Relaxed structures: Pm-3m AuZn(110) on F-43m AlSb(110)

2 cells of AuZn(110) on 1 of AlSb(110), with [1-10] along [1-10]; the film is strained by −1.8% and −1.8% in the plane and +2.2% along its normal. The learned potential PET-MAD placed the film on the substrate, for up to three pairs of terminations. DFT then relaxed up to 6 Å on each side of the interface, with the rest of the substrate held and the rest of the film rigid, and the same atoms of each slab alone.

The interface (11 Al, 12 Au, 11 Sb and 12 Zn atoms), relaxed in r2SCAN+rVV10:
46
Lattice="4.3594 0 0 0 6.1652 0 0 0 50.4" pbc="T T F"
Sb 2.175 1.735 7.362
Al 4.353 0.486 8.173
Al 2.182 3.056 9.69
Sb 0.002 4.606 9.829
Sb 2.181 1.57 11.943
Al 4.359 0.02 11.988
Al 2.18 3.083 14.145
Sb 0 4.624 14.145
Al 0 0 16.325
Sb 2.18 1.541 16.325
Al 2.18 3.083 18.505
Sb 0 4.624 18.505
Al 0 0 20.685
Sb 2.18 1.541 20.685
Al 2.18 3.083 22.864
Sb 0 4.624 22.864
Al 0.009 0.004 25.049
Sb 2.188 1.537 25.023
Al 2.192 3.151 27.132
Sb 0.013 4.656 27.245
Sb 2.201 1.546 29.255
Al 0.042 6.109 29.512
Zn 2.619 3.182 31.422
Au 0.424 4.65 31.529
Au 0.441 1.635 31.835
Zn 2.613 6.107 31.773
Au 2.505 4.558 33.887
Au 2.529 1.533 33.951
Zn 0.333 3.123 33.982
Zn 0.339 6.118 33.987
Au 0.262 1.526 36.216
Zn 2.45 3.067 36.211
Zn 2.448 6.149 36.199
Au 0.279 4.607 36.263
Au 2.483 1.532 38.48
Zn 0.303 3.073 38.48
Au 2.483 4.614 38.48
Zn 0.303 6.155 38.48
Au 0.3 1.531 40.712
Zn 2.482 3.074 40.748
Au 0.3 4.614 40.712
Zn 2.482 6.156 40.748
Au 2.477 1.528 42.987
Au 2.477 4.61 42.987
Zn 0.298 3.07 43.093
Zn 0.298 6.153 43.093

The strained slab of Pm-3m AuZn(110) alone (12 Au and 12 Zn atoms), relaxed in r2SCAN+rVV10:
24
Lattice="4.3594 0 0 0 6.1652 0 0 0 25.6" pbc="T T F"
Zn 2.448 0.012 7.068
Au 0.269 1.551 7.123
Zn 2.448 3.09 7.067
Au 0.268 4.633 7.127
Zn 0.273 0.012 9.34
Zn 0.273 3.092 9.341
Au 2.453 1.553 9.438
Au 2.453 4.635 9.433
Au 0.277 4.636 11.648
Zn 2.456 0.011 11.68
Au 0.277 1.554 11.653
Zn 2.456 3.096 11.681
Zn 0.308 0.015 13.927
Au 2.487 1.557 13.927
Zn 0.308 3.098 13.927
Au 2.487 4.639 13.927
Zn 2.486 0.016 16.195
Au 0.304 1.557 16.159
Zn 2.486 3.099 16.195
Au 0.304 4.639 16.159
Au 2.482 1.553 18.434
Au 2.482 4.636 18.434
Zn 0.303 0.013 18.54
Zn 0.303 3.095 18.54
